Relaxed structures: Tl2VCS

In Tl2VCS, one C atom in 7 was replaced by N or P. All runs used one cell of 35 atoms, in which the atoms and the lattice relaxed.

N substituting for C in Tl2VCS (P-6m2), 1 in 7, spin-polarized, relaxed in PBEsol:
{"group": "P-6", "cell": {"a": 9.145, "c": 9.349}, "sites": [["C", "3k", 0.1437, 0.7178, 0.5], ["C", "3k", 0.4259, 0.1421, 0.5], ["N", "1b", 0, 0, 0.5], ["S", "1a", 0, 0, 0], ["S", "3j", 0.143, 0.7139, 0], ["S", "3j", 0.4295, 0.1431, 0], ["Tl", "2h", "1/3", "2/3", 0.2064], ["Tl", "6l", 0.0476, 0.2386, 0.2043], ["Tl", "6l", 0.4754, 0.3802, 0.2063], ["V", "1d", "1/3", "2/3", 0.5], ["V", "3k", 0.0458, 0.2318, 0.5], ["V", "3k", 0.4761, 0.3819, 0.5]]}

P substituting for C in Tl2VCS (P-6m2), 1 in 7, spin-polarized, relaxed in PBEsol:
{"group": "P-6", "cell": {"a": 9.337, "c": 9.268}, "sites": [["C", "3k", 0.1435, 0.7024, 0.5], ["C", "3k", 0.4428, 0.1377, 0.5], ["P", "1b", 0, 0, 0.5], ["S", "1a", 0, 0, 0], ["S", "3j", 0.1412, 0.7123, 0], ["S", "3j", 0.4305, 0.1419, 0], ["Tl", "2h", "1/3", "2/3", 0.2038], ["Tl", "6l", 0.0483, 0.241, 0.2045], ["Tl", "6l", 0.4754, 0.3792, 0.2046], ["V", "1d", "1/3", "2/3", 0.5], ["V", "3k", 0.0582, 0.277, 0.5], ["V", "3k", 0.4715, 0.3714, 0.5]]}
